Relaxed structures: Re3Cr on amorphous Al2O3

The learned potential PET-MAD made the oxide and the electrode by melting and quenching. DFT then relaxed the atoms toward forces of 0.1 eV/Å.

A periodic stack of oxide and electrode (Al58Cr22O87Re65), relaxed in r2SCAN:
232
Lattice="10.5 0 0 0 10.5 0 0 0 26.8511" pbc="T T T"
O 10.349 9.886 0.077
O 7.695 8.326 0.184
Al 10.136 3.297 0.546
O 7.151 5.613 0.735
O 2.068 5.763 0.661
Al 0.438 6.253 0.726
O 4.503 1.57 1.239
O 9.323 1.783 1.279
O 1.419 3.031 1.344
O 4.255 4.462 1.378
O 10.016 4.875 1.445
O 2.874 9.445 1.367
O 6.767 3.148 1.518
O 6.797 0.139 1.618
Al 10.216 0.253 1.636
Al 4.972 10.263 1.597
Al 7.644 1.652 1.885
O 0.451 7.676 1.862
Al 7.418 8.946 1.882
O 5.616 8.548 2.044
Al 5.081 3.052 2.059
Al 2.89 5.337 2.13
O 1.145 0.856 2.449
Al 2.037 8.268 2.398
Al 7.146 5.824 2.507
O 9.136 9.576 2.474
O 3.202 7.013 2.747
O 7.972 7.388 2.725
Al 1.468 2.714 3.107
Al 9.75 4.691 3.203
Al 4.845 7.478 3.231
Al 9.631 7.866 3.177
O 4.335 0.055 3.299
Al 2.569 0.285 3.359
O 8.024 4.584 3.414
O 5.622 5.914 3.398
O 7.762 1.84 3.624
O 2.261 4.433 3.55
O 5.42 3.235 3.763
O 10.373 3.157 3.79
O 10.251 6.208 3.821
O 1.741 9.283 3.865
O 2.324 1.723 4.415
Al 7.199 3.359 4.443
O 4.901 8.361 4.749
Al 4.88 4.616 4.819
Al 5.175 10.112 4.838
O 9.909 8.351 4.914
Al 8.191 0.857 5.042
O 10.009 0.691 5.128
Al 0.504 9.685 5.161
O 6.834 10.362 5.177
O 3.848 5.987 5.394
Al 10.229 2.507 5.487
Al 2.29 4.873 5.478
Al 10.144 6.658 5.552
O 3.634 3.64 5.733
O 6.413 4.416 5.685
O 3.992 0.327 5.941
O 8.423 2.57 5.853
Al 3.194 1.979 6.097
O 0.952 3.624 6.084
O 8.832 5.769 6.116
O 1.246 6.234 6.162
Al 4.666 7.337 6.18
O 1.453 9.563 6.599
Al 7.286 5.508 6.779
O 6.27 6.996 6.827
O 3.867 8.394 7.302
Al 3.073 9.995 7.309
Re 8.27 2.739 8.073
Re 0.818 3.575 8.154
Re 1.393 6.497 8.239
Re 0.391 8.986 8.302
Re 5.748 3.349 8.499
Re 8.686 10.076 8.48
Re 3.092 1.653 8.845
Re 3.161 4.426 8.778
Re 6.848 7.569 8.786
Re 0.278 1.282 8.897
Cr 8.203 4.923 9.126
Re 6.576 1.091 9.171
Re 3.385 7.71 9.212
Re 5.401 5.61 9.47
Re 9.15 7.386 9.533
Cr 2.003 10.206 9.87
Cr 0.463 5.339 9.962
Cr 9.739 3.358 10.166
Re 4.59 10.274 10.305
Cr 8.615 1.314 10.359
Cr 1.894 3.06 10.456
Cr 0.981 7.937 10.48
Re 7.337 9.361 10.639
Cr 9.917 9.748 10.615
Cr 2.774 5.809 10.677
Re 4.616 2.52 10.784
Re 7.073 3.656 10.833
Cr 5.158 7.827 10.932
Cr 7.119 6.684 11.24
Re 0.438 1.349 11.551
Re 9.093 5.425 11.676
Re 5.022 5.07 11.848
Re 2.949 8.433 11.794
Re 6.629 1.103 11.963
Re 2.914 0.768 12.082
Re 9.218 7.988 12.349
Re 0.698 4.258 12.446
Cr 0.862 6.851 12.427
Re 8.901 2.661 12.594
Re 3.077 3.467 12.747
Cr 8.849 0.105 12.757
Re 4.893 9.766 12.937
Cr 7.059 8.791 12.995
Re 0.82 9.702 13.143
Re 7.174 4.967 13.303
Re 2.836 6.024 13.303
Re 5.139 7.123 13.491
Re 4.779 1.867 13.692
Re 1.187 1.927 14.081
Cr 2.829 8.477 14.229
Re 7.014 2.571 14.446
Re 9.557 6.122 14.356
Cr 6.833 0.033 14.525
Re 4.894 4.533 14.615
Re 9.657 3.614 14.824
Cr 7.522 7.393 14.758
Re 3.262 0.247 14.933
Cr 9.287 1.097 14.906
Re 1.667 4.532 15.018
Cr 0.899 7.544 14.964
Re 9.189 9.056 15.01
Cr 3.24 2.747 15.501
Re 5.067 8.864 15.584
Re 0.925 10.407 15.765
Re 7.576 4.774 15.911
Re 3.193 6.541 15.882
Re 5.789 6.469 16.159
Re 5.372 1.052 16.569
Re 7.945 2.035 16.733
Re 0.59 2.467 16.794
Re 0.348 5.556 16.888
Re 7.205 9.7 16.859
Re 5.244 3.723 17.032
Cr 8.464 6.878 17.001
Re 2.746 8.883 17.113
Re 0.102 8.255 17.253
Re 2.962 1.251 17.399
Re 9.449 0.115 17.483
Re 2.798 4.205 17.54
Re 9.1 4.043 17.769
Re 4.206 6.378 18.154
Re 6.51 7.859 18.377
Re 4.556 9.668 18.402
Re 6.79 5.283 18.475
Re 1.683 6.839 18.502
Re 1.075 10.464 18.663
Cr 8.77 8.368 18.794
Al 0.985 2.806 19.261
O 2.429 3.774 19.591
O 4.179 9.559 20.338
Al 8.618 4.167 20.36
O 6.874 4.839 20.441
O 1.243 6.512 20.43
O 9.155 8.106 20.57
O 0.09 3.261 20.714
Al 2.408 5.132 20.679
O 0.606 0.607 20.806
Al 7.147 8.649 20.932
O 8.291 2.528 21.016
Al 5.673 5.824 21.237
O 6.663 10.364 21.151
Al 4.896 0.258 21.408
O 3.97 5.501 21.378
Al 10.24 6.963 21.374
O 9.469 5.359 21.507
Al 9.87 1.74 21.578
O 5.654 7.586 21.621
Al 7.236 1.47 21.91
O 5.497 1.856 21.882
Al 3.949 8.366 21.86
O 2.192 8.894 21.888
O 3.098 1.183 22.023
Al 1.742 0.099 22.07
Al 0.128 4.246 22.403
O 1.819 4.749 22.357
O 8.774 0.561 22.451
O 7.763 8.32 22.668
O 4.628 9.698 22.856
Al 4.168 2.092 23.041
O 6.251 5.574 22.98
O 10.418 2.611 23.082
Al 3.315 5.28 23.187
O 3.31 7.21 23.233
O 0.184 7.307 23.182
O 4.367 3.778 23.37
Al 6.655 7.236 23.504
Al 8.383 9.726 23.484
O 7.247 2.718 23.646
Al 1.695 8.363 23.551
O 1.092 10.159 23.717
Al 6.074 4.053 23.875
O 9.94 4.825 24.037
O 7.006 10.443 24.381
O 4.611 1.202 24.494
Al 9.6 6.463 24.483
Al 5.276 9.966 24.491
O 5.527 8.099 24.629
Al 9.829 3.153 24.724
O 9.456 9.222 24.756
Al 7.581 1.529 24.939
O 7.805 6.736 24.857
O 3.325 5.543 24.961
O 9.348 1.375 25.101
Al 3.922 7.244 25.085
Al 0.175 0.15 25.223
O 2.59 8.502 25.293
O 5.897 4.448 25.599
O 0.652 3.184 25.893
O 1.85 0.755 26.106
O 3.629 3.057 26.147
O 10.154 6.972 26.144
Al 4.805 1.656 26.236
O 6.556 2.016 26.234
O 8.748 3.659 26.199
Al 4.206 4.854 26.372
Al 6.689 6.903 26.4
Al 9.306 8.556 26.362
O 4.619 10.197 26.402
O 4.884 6.654 26.53
Al 2.831 9.814 26.491
Al 2.056 2.482 26.626
Al 7.118 3.906 26.788

A periodic stack of oxide and electrode (Al58Cr22O87Re65), relaxed in r2SCAN:
232
Lattice="10.5 0 0 0 10.5 0 0 0 27.9805" pbc="T T T"
O 4.107 4.207 0.321
Al 3.309 5.903 0.338
O 6.742 3.39 0.397
O 4.699 1.252 0.535
O 9.447 4.681 0.502
Al 6.447 1.674 0.637
O 6.816 5.893 0.565
Al 3.486 2.564 0.685
Al 4.203 10.007 0.823
O 2.425 9.805 0.894
O 1.633 5.918 1.066
Al 1.682 8.027 1.105
Al 7.804 4.59 1.223
Al 6.32 7.57 1.181
O 0.471 1.282 1.325
O 4.595 6.87 1.389
O 10.358 8.246 1.359
Al 0.138 5.301 1.691
O 5.571 9.395 1.811
O 6.745 1.322 2.357
O 2.938 2.457 2.372
Al 1.124 2.204 2.567
O 0.6 3.938 2.723
O 7.204 7.529 2.714
O 2.47 7.727 2.731
O 9.571 6.225 2.807
O 7.698 4.169 2.934
O 8.577 9.862 2.919
Al 6.799 10.035 2.938
Al 3.939 6.703 3.035
Al 9.203 8.095 3.087
O 3.686 5.048 3.215
Al 6.984 2.631 3.576
Al 3.646 3.448 3.732
Al 9.476 0.504 4.022
O 0.609 1.34 4.042
Al 8.429 5.495 4.131
Al 1.453 7.777 4.116
O 0.091 8.837 4.08
O 5.295 2.797 4.284
Al 0.853 4.535 4.395
Al 6.591 7.447 4.442
O 8.254 1.798 4.471
O 4.715 7.341 4.518
O 6.448 9.334 4.537
O 2.162 3.388 4.795
O 8.476 7.388 4.77
O 1.294 6.183 4.865
O 9.684 4.575 4.974
O 6.803 5.634 5.06
O 2.176 8.556 5.473
Al 1.546 1.855 5.6
O 9.346 10.46 5.724
Al 3.752 7.908 5.942
Al 0.377 9.461 5.895
O 3.468 1.535 5.994
Al 5.084 2.247 6.034
Al 6.196 9.786 6.243
O 6.414 1.045 6.288
Al 8.274 1.472 6.344
O 4.468 9.432 6.427
O 1.426 0.265 6.47
O 0.127 2.626 6.464
Al 8.703 7.522 6.582
O 7.906 3.345 6.707
Al 9.594 4.219 6.734
Al 1.22 6.595 6.686
O 10.45 7.913 6.729
Al 6.713 4.872 6.798
O 5.151 3.791 6.891
O 7.308 8.578 6.948
O 8.538 5.807 7.019
O 2.976 6.698 7.003
Al 3.159 0.102 7.073
O 0.538 5.138 7.369
Re 10.45 1.863 8.357
Cr 8.266 2.943 8.717
Re 4.218 4.066 8.746
Cr 3.46 6.648 8.829
Cr 8.04 5.754 8.94
Cr 7.09 8.442 8.917
Cr 6.014 6.454 9.057
Re 8.644 0.369 9.329
Re 0.302 4.489 9.313
Re 3.281 0.223 9.566
Re 4.684 8.663 9.607
Re 2.085 2.804 9.921
Cr 6.096 4.394 10.011
Cr 6.157 0.099 10.066
Re 0.839 0.116 10.198
Re 1.898 7.931 10.21
Re 4.744 2.154 10.262
Cr 2.397 5.355 10.343
Re 9.174 8.614 10.283
Cr 7.275 2.196 10.565
Re 9.926 2.281 10.806
Re 8.634 4.433 10.918
Re 10.39 6.414 11.103
Re 7.402 6.698 11.197
Re 4.543 6.542 11.416
Re 3.716 3.859 11.841
Re 6.085 8.879 11.838
Re 3.325 9.35 11.814
Re 8.298 0.143 12.087
Re 2.379 1.247 12.154
Re 0.858 4.048 12.188
Re 0.402 9.051 12.199
Re 6.22 4.459 12.429
Re 5.903 1.223 12.553
Re 2.138 6.867 12.625
Cr 8.619 8.122 12.815
Re 8.211 2.781 12.942
Re 0.001 1.268 13.09
Re 9.172 5.46 13.337
Re 6.428 6.749 13.685
Cr 4.315 8.112 13.664
Re 4.031 5.451 13.947
Re 2.535 2.994 14.035
Cr 1.95 9.284 14.009
Cr 6.789 9.627 14.087
Re 4.178 0.249 14.166
Re 5.218 2.924 14.331
Re 0.174 7.391 14.384
Re 9.436 9.778 14.527
Re 1.292 5.138 14.587
Cr 10.093 3.128 14.704
Re 7.544 4.395 15.016
Re 7.757 1.38 15.077
Re 1.511 0.888 15.154
Cr 2.849 7.292 15.373
Re 8.13 7.368 15.36
Re 5.375 8.44 15.764
Cr 5.717 5.728 16.045
Cr 9.64 5.381 16.108
Cr 5.733 0.545 16.163
Re 3.464 4.511 16.325
Re 0.769 8.995 16.301
Cr 3.324 9.655 16.287
Re 3.558 1.921 16.361
Cr 9.902 0.883 16.511
Re 6.032 3.136 16.759
Cr 8.829 3.135 16.761
Re 1.125 3.289 16.766
Re 7.891 9.493 16.773
Re 1.242 6.292 17.04
Re 6.543 7.087 17.756
Re 9.255 7.157 17.781
Re 3.759 7.266 17.771
Re 1.703 0.478 17.925
Cr 5.671 9.624 17.969
Re 7.475 1.372 18.076
Re 7.647 4.816 18.203
Re 10.104 4.536 18.471
Re 4.776 4.882 18.461
Re 9.626 9.93 18.498
Re 4.6 1.41 18.565
Re 10.016 1.944 18.73
Re 1.173 8.354 18.657
Re 2.342 5.134 18.945
Re 2.417 2.42 19.128
Re 3.507 9.295 19.066
Re 6.196 3.044 19.597
Al 6.581 5.932 20.273
O 1.412 5.018 20.834
O 1.78 2.181 20.955
O 4.079 8.863 20.967
O 7.161 7.448 21.108
Al 0.316 1.061 21.205
O 5.804 3.26 21.53
O 5.147 6.092 21.461
O 1.091 9.833 21.478
Al 5.495 7.939 21.621
Al 0.952 6.33 21.939
Al 2.608 9.152 21.914
O 10.052 7.383 22.002
Al 1.343 3.59 22.103
O 9.548 0.299 22.204
Al 4.615 4.615 22.355
O 2.272 7.462 22.444
Al 8.293 7.198 22.483
O 10.454 2.501 22.559
Al 10.141 9.198 22.594
O 3.09 3.597 22.666
O 7.236 0.944 22.752
O 5.805 9.044 22.927
Al 6.296 2.365 23.112
Al 8.924 1.663 23.249
O 0.816 5.087 23.247
O 8.514 8.703 23.343
O 7.684 5.883 23.371
O 3.066 10.057 23.383
O 7.868 3.073 23.828
O 5.315 3.751 23.801
Al 7.42 9.995 23.766
O 4.891 1.274 23.918
O 4.063 5.835 23.866
Al 3.715 2.589 24.017
Al 2.939 7.118 24.035
O 0.582 9.354 24.127
Al 4.769 9.903 24.067
Al 1.82 0.066 24.562
Al 7.777 4.669 24.574
O 2.106 1.805 24.673
O 8.706 0.565 24.79
Al 0.473 5.458 24.921
O 3.878 8.339 24.944
Al 4.788 4.875 25.142
O 1.487 6.935 25.061
O 6.292 9.78 25.196
O 9.302 5.036 25.469
O 3.638 3.569 25.586
Al 0.714 8.479 25.682
O 6.434 4.711 25.887
Al 2.094 2.917 26.073
O 1.042 4.316 26.225
O 1.665 9.976 26.262
Al 8.872 0.925 26.491
O 10.006 7.731 26.612
Al 3.992 7.848 26.594
O 9.583 2.43 26.737
O 4.498 6.087 26.73
Al 9.856 4.068 26.851
Al 6.548 9.628 26.897
O 7.242 0.702 27.381
O 4.9 9.137 27.379
O 9.871 10.289 27.441
O 2.241 1.979 27.537
Al 5.776 4.808 27.569
O 2.642 7.53 27.635
Al 1.148 0.409 27.948
Al 9.348 8.647 27.902
O 7.504 8.513 27.955

A periodic stack of oxide and electrode (Al58Cr22O87Re65), relaxed in r2SCAN:
232
Lattice="10.5 0 0 0 10.5 0 0 0 27.4846" pbc="T T T"
O 4.515 2.257 0.057
O 10.194 7.265 0.065
O 6.269 10.488 0.052
Al 5.976 8.777 0.161
O 6.795 3.257 0.373
Al 5.14 3.852 0.432
O 0.458 1.599 0.767
O 7.589 8.165 0.753
Al 0.733 3.369 0.945
Al 6.015 1.398 1.005
Al 2.657 5.333 1.05
O 4.443 8.586 0.985
O 0.484 9.482 1.192
Al 8.015 3.343 1.662
O 1.341 6.37 1.721
O 2.325 3.621 1.773
Al 0.242 7.759 1.81
O 9.749 3.877 1.852
Al 0.834 0.464 2.134
O 7.582 1.655 2.083
O 4.911 3.899 2.209
O 4.851 1.249 2.429
O 3.564 6.212 2.529
O 6.082 6.869 2.47
Al 4.523 7.689 2.451
Al 7.663 7.712 2.55
Al 3.554 2.616 2.643
O 9.268 6.943 2.568
O 7.58 4.699 2.696
O 2.417 0.852 2.799
Al 5.884 5.164 2.967
Al 9.451 5.223 3.195
Al 3.916 0.034 3.344
Al 8.21 0.531 3.251
O 9.992 0.496 3.265
O 7.559 9.375 3.288
Al 1.984 6.463 3.399
O 1.117 8.075 3.559
O 4.277 8.816 3.801
O 0.614 5.411 3.997
O 3.265 2.936 4.42
O 5.716 5.259 4.694
O 7.606 7.198 4.689
O 8.847 4.719 4.907
O 4.32 0.417 5.005
O 8.208 1.055 4.985
Al 10.034 0.557 5.104
O 2.768 6.145 5.069
Al 0.498 8.618 5.132
Al 7.724 8.877 5.071
O 0.182 2.232 5.175
O 9.398 9.312 5.297
Al 7.366 5.63 5.405
Al 1.809 2.848 5.512
O 1.16 10.232 5.526
Al 4.259 2.024 5.685
Al 1.151 5.78 5.686
Al 4.38 5.836 5.746
Al 4.709 9.21 5.733
Al 9.769 3.584 5.919
O 6.462 9.733 5.969
O 5.894 2.267 6.292
O 0.969 4.199 6.341
O 0.464 7.265 6.253
O 4.912 7.425 6.357
Al 7.168 0.928 6.495
O 2.731 1.842 6.62
O 4.278 4.34 6.734
Al 2.116 0.188 6.982
O 6.901 5.152 7.037
O 3.471 9.525 7.019
O 8.642 3.013 7.068
Al 5.89 3.691 7.507
Cr 10.099 7.111 7.994
Cr 3.571 4.761 8.485
Re 8.127 6.011 8.512
Re 4.833 7.236 8.452
Cr 8.752 3.573 8.746
Re 8.672 0.498 8.836
Cr 2.968 9.061 8.853
Re 0.582 10.366 9.086
Re 0.229 5.219 9.306
Re 6.719 1.914 9.378
Re 8.784 8.582 9.355
Re 2.601 6.696 9.563
Re 2.473 1.498 9.706
Re 0.154 2.508 9.652
Re 4.731 3.11 10.01
Cr 4.884 5.569 10.117
Cr 4.638 0.549 10.21
Re 0.583 8.045 10.31
Re 2.333 4.025 10.442
Re 6.784 7.231 10.35
Re 4.505 8.593 10.691
Re 6.916 10.018 10.745
Re 7.053 4.366 10.798
Cr 9.113 6.148 10.798
Re 8.618 1.954 11.078
Re 2.37 10.03 11.22
Re 10.134 10.405 11.543
Cr 9.533 4.253 11.699
Cr 6.162 2.012 11.911
Re 1.06 5.796 11.856
Re 3.539 6.395 12.041
Re 8.644 8.347 12.098
Re 3.404 2.147 12.179
Re 0.814 2.255 12.159
Re 4.834 0.112 12.728
Re 5.141 4.304 12.715
Cr 1.151 8.151 12.675
Cr 7.434 5.85 12.833
Re 6.182 8.246 12.803
Re 7.638 0.198 13.181
Re 7.766 3.086 13.341
Cr 2.637 4.295 13.262
Re 3.514 8.572 13.442
Re 9.786 6.585 13.522
Re 1.646 0.121 13.565
Re 0.128 4.114 13.935
Re 9.794 1.504 14.125
Re 9.955 9.269 14.165
Re 5.062 6.45 14.284
Re 5.06 2.221 14.499
Re 2.054 6.457 14.532
Re 2.044 2.425 14.765
Re 7.505 7.41 14.941
Re 6.589 4.49 15.08
Re 6.006 9.929 15.101
Re 3.489 0.171 15.417
Re 3.902 4.42 15.437
Cr 1.686 8.864 15.523
Re 8.977 5.134 15.63
Re 7.412 1.777 15.653
Re 10.226 7.371 15.985
Re 3.992 8.012 15.985
Cr 0.679 0.509 16.137
Re 8.458 9.814 16.084
Re 10.214 2.766 16.398
Re 1.427 4.715 16.362
Re 2.795 2.24 17.194
Re 6.029 6.028 17.166
Re 5.206 0.755 17.325
Re 5.388 3.208 17.265
Re 6.312 8.607 17.303
Re 7.915 3.624 17.491
Re 1.923 7.065 17.471
Cr 8.371 7.34 17.537
Cr 10.486 9.196 17.75
Re 2.733 9.916 17.678
Re 8.808 0.928 17.931
Re 3.63 4.906 17.887
Cr 9.999 5.319 17.925
Cr 0.952 1.107 18.241
Re 4.151 7.418 18.482
Cr 1.156 3.773 18.767
Cr 0.039 7.307 18.912
Re 7.753 5.613 18.991
Cr 6.293 10.114 19.035
Cr 9.829 3.022 19.06
Re 8.484 9.142 19.079
Al 7.247 2.422 19.655
O 1.836 4.734 20.456
Al 2.294 6.473 20.499
O 3.767 7.558 20.5
O 8.875 2.745 20.644
O 0.826 7.559 20.788
O 5.546 9.898 20.771
O 6.004 2.293 20.996
O 7.62 5.829 21.118
Al 9.142 6.787 21.126
O 8.565 8.488 21.182
O 2.686 10.048 21.315
O 1.044 2.222 21.384
Al 4.162 9.019 21.363
Al 1.089 9.212 21.398
O 10.375 10.481 21.569
Al 6.299 0.69 21.69
Al 9.807 1.736 21.75
O 3.467 2.592 21.83
Al 1.997 3.663 21.802
Al 2.383 1.168 21.971
O 7.987 0.711 22.064
O 4.917 5.074 22.116
Al 5.099 3.274 22.251
Al 8.908 9.773 22.285
Al 6.671 5.332 22.482
O 2.487 6.371 22.465
O 9.807 6.431 22.805
O 6.969 3.665 22.973
O 4.442 8.371 22.991
Al 4.221 6.485 23.126
O 1.029 8.707 23.141
O 5.36 0.516 23.158
Al 1.014 6.95 23.287
O 9.819 2.401 23.424
O 1.733 0.811 23.58
O 1.79 3.774 23.573
O 6.258 6.559 23.672
Al 8.269 3.051 24.049
O 9.256 9.843 23.997
O 4.722 3.097 24.104
Al 0.573 10.043 24.35
Al 0.988 2.255 24.44
Al 4.834 9.579 24.376
Al 5.592 1.631 24.544
Al 9.379 6.008 24.539
Al 3.227 3.932 24.66
O 3.778 5.681 24.748
O 6.64 9.291 24.846
O 7.37 1.617 24.876
O 8.744 4.482 24.889
O 0.591 6.338 24.951
Al 6.78 7.508 25.021
Al 8.075 10.443 25.226
O 4.484 0.585 25.397
O 0.204 1.069 25.515
O 8.461 7.273 25.455
O 3.869 8.517 25.483
O 2.463 2.66 25.666
O 0.972 9.159 25.839
Al 4.107 6.699 26.236
Al 3.378 1.38 26.52
O 5.809 7.282 26.469
Al 2.562 8.928 26.588
O 9.024 9.924 26.649
Al 0.909 6.334 26.703
Al 0.38 0.077 27.01
O 2.49 7.125 26.98
Al 8.859 8.195 26.997
O 2.43 0.094 27.198
O 1.218 4.698 27.296
O 4.134 5.197 27.399

A periodic stack of oxide and electrode (Al58Cr22O87Re65), relaxed in r2SCAN:
232
Lattice="10.5 0 0 0 10.5 0 0 0 27.9244" pbc="T T T"
O 1.865 1.441 0.087
O 6.668 2.015 0.157
Al 1.201 8.374 0.249
O 4.203 2.988 0.316
O 7.651 9.863 0.47
Al 8.85 5.367 0.572
Al 1.649 5.696 0.645
O 5.303 7.696 0.604
O 4.763 0.217 0.786
Al 5.814 3.505 0.809
Al 4.148 9.038 0.921
O 8.182 3.736 0.97
Al 6.532 0.537 1.194
O 9.731 1.073 1.171
O 10.478 5.226 1.182
O 7.802 6.547 1.156
Al 9.425 9.787 1.16
Al 1.025 0.918 1.528
O 0.794 9.666 1.496
O 1.845 7.231 1.569
Al 6.246 6.638 1.81
Al 8.777 2.367 1.935
O 5.385 4.948 1.87
O 2.157 4.664 2.221
O 7.286 1.606 2.543
O 3.548 9.013 2.597
O 8.966 9.144 2.7
O 10.223 2.917 2.808
Al 0.444 4.552 2.802
Al 3.807 4.808 2.821
O 1.874 1.387 2.969
O 6.161 9.952 2.991
Al 2.525 7.636 3.098
O 6.447 7.365 3.449
O 3.81 6.441 3.511
Al 7.542 8.901 3.812
Al 4.587 9.672 3.869
O 4.11 3.528 3.977
Al 10.227 8.982 3.971
Al 6.456 1.093 4.074
Al 3.088 2.056 4.076
O 4.471 0.899 4.232
Al 0.293 1.921 4.248
O 10.377 5.203 4.263
O 1.224 7.996 4.254
O 10.416 0.162 4.529
Al 5.151 6.918 4.643
O 6.48 2.631 4.949
O 8.874 8.209 4.873
O 1.698 2.728 5.019
O 7.538 10.468 4.982
O 9.23 2.238 5.129
O 4.622 8.495 5.128
Al 5.119 3.686 5.612
O 5.617 5.463 5.554
Al 9.05 0.522 5.827
O 2.205 5.699 5.848
Al 9.893 5.162 5.91
Al 1.455 7.23 5.942
Al 7.825 2.944 6.116
O 8.224 4.685 6.235
Al 2.009 4.016 6.287
O 3.663 3.404 6.609
O 10.309 6.797 6.604
Al 8.987 8.033 6.639
O 1.993 8.737 6.748
O 7.461 7.255 6.948
O 9.691 9.658 6.87
O 0.274 3.973 6.969
Al 6.815 5.613 6.96
O 6.225 3.359 7.194
O 8.551 1.698 7.32
O 0.794 1.19 7.431
Al 0.835 9.902 7.616
Al 10.114 2.45 7.939
Re 3.494 8.722 8.203
Re 5.927 1.855 8.628
Re 3.233 3.297 8.661
Cr 7.489 7.413 8.911
Cr 1.856 1.576 9.044
Re 5.575 4.536 9.019
Cr 0.92 4.391 9.093
Re 3.957 0.418 9.207
Re 10.301 6.774 9.191
Re 5.064 6.985 9.232
Cr 8.086 1.087 9.508
Re 2.334 6.744 9.466
Re 6.468 9.561 9.46
Re 9.385 9.206 9.687
Re 1.46 9.239 9.992
Cr 8.04 5.499 10.06
Cr 9.703 3.194 10.406
Re 7.177 3.101 10.467
Cr 3.387 5.085 10.688
Re 4.439 2.639 10.871
Cr 0.085 5.385 11.035
Re 4.073 8.795 10.97
Re 0.077 0.987 11.187
Re 1.777 3.2 11.158
Re 6.418 7.567 11.344
Re 5.703 0.493 11.406
Re 2.701 0.535 11.504
Re 8.95 7.431 11.474
Re 5.707 5.087 11.601
Re 8.132 10.042 11.716
Cr 2.09 7.307 11.76
Cr 8.384 1.947 12.182
Re 0.436 9.072 12.426
Re 8.232 4.713 12.516
Cr 1.905 5.125 12.684
Re 6.226 2.833 12.922
Re 4.281 6.712 12.902
Re 10.281 3.424 13.068
Re 3.807 3.818 13.332
Re 5.598 9.121 13.254
Cr 1.883 1.982 13.408
Cr 4.227 1.195 13.501
Re 10.154 6.468 13.54
Re 2.964 9.433 13.571
Re 9.924 0.72 13.743
Re 7.227 6.863 13.848
Cr 8.671 8.88 13.76
Re 7.042 0.594 14.05
Re 1.984 7.165 14.329
Re 6.211 4.715 14.673
Cr 8.163 2.603 14.991
Re 1.293 4.477 14.963
Re 0.416 8.965 15.18
Re 9.082 4.918 15.338
Re 1.96 0.54 15.395
Cr 5.546 2.504 15.385
Re 3.72 5.471 15.357
Re 4.42 7.899 15.361
Re 6.762 8.903 15.616
Re 4.529 0.125 15.735
Re 0.065 2.324 15.731
Re 3.185 2.696 15.823
Re 8.837 7.432 15.912
Re 8.944 10.396 16.033
Re 0.775 6.467 16.62
Cr 6.868 0.809 16.768
Re 6.364 6.465 16.787
Re 2.511 8.688 16.893
Re 7.396 3.809 17.046
Re 4.896 4.281 17.299
Cr 0.503 0.286 17.446
Cr 10.251 4.058 17.49
Re 2.274 4.421 17.567
Cr 3.676 6.654 17.668
Re 5.263 9.127 17.685
Re 8.96 1.942 17.834
Re 10.306 8.551 17.817
Re 2.829 0.568 18.035
Re 5.009 1.795 17.962
Re 8.704 5.959 17.976
Re 7.772 8.654 18.147
Re 1.195 2.325 18.81
Cr 6.874 0.385 18.887
Cr 1.727 6.785 18.856
Re 1.582 9.168 19.336
Re 9.211 0.062 19.368
Re 3.424 3.251 19.374
Al 10.302 4.617 20.024
O 9.066 5.922 20.115
Al 8.96 7.69 20.286
O 1.259 5.684 20.41
O 10.499 8.522 20.855
O 3.652 4.368 20.96
O 8.971 0.528 21.365
O 10.281 3.321 21.368
Al 1.438 2.551 21.546
O 6.257 5.862 21.776
Al 2.089 5.509 21.948
O 8.074 8.11 21.862
Al 9.017 2.216 21.978
O 7.707 3.278 22.131
Al 4.711 5.099 22.1
O 2.487 8.998 22.312
Al 0.822 8.39 22.36
O 1.421 1.08 22.455
Al 8.672 9.681 22.489
O 3.552 6.349 22.617
Al 6.794 7.258 22.716
Al 2.918 0.312 22.796
O 1.901 3.899 22.813
O 0.914 6.676 22.847
O 3.993 1.68 22.873
Al 7.081 4.638 22.858
O 5.472 8.22 23.349
O 5.463 4.041 23.359
Al 3.646 8.022 23.393
O 10.165 9.253 23.409
O 7.369 10.091 23.614
O 9.205 1.729 23.718
O 7.492 6.058 23.937
Al 4.93 2.469 24.067
O 3.856 9.918 24.072
Al 5.676 9.869 24.319
O 9.724 4.663 24.436
Al 0.345 6.005 24.36
Al 2.214 3.685 24.55
Al 7.913 0.954 24.797
O 6.084 1.267 24.788
Al 9.791 2.969 24.85
O 1.826 5.329 25.023
O 2.844 7.865 25.027
O 9.849 7.281 25.163
Al 10.198 9.125 25.175
O 1.008 2.542 25.335
O 3.818 3.379 25.282
Al 8.399 6.211 25.475
O 8.724 10.022 25.738
Al 3.313 9.462 25.831
O 1.125 10.003 25.759
O 8.485 2.383 25.934
O 5.209 9.092 25.99
Al 2.684 6.433 26.143
O 3.366 0.786 26.197
Al 1.607 1.114 26.248
O 4.542 6.191 26.16
O 7.359 7.484 26.358
Al 4.329 4.384 26.743
Al 5.593 7.493 26.689
O 8.592 5.01 26.774
Al 8.195 8.91 27.024
Al 7.659 3.359 27.115
O 6.09 4.257 27.112
O 1.286 6.907 27.161
O 2.844 5.048 27.454
O 2.895 8.99 27.611
O 9.831 8.663 27.709
Al 3.709 1.382 27.832
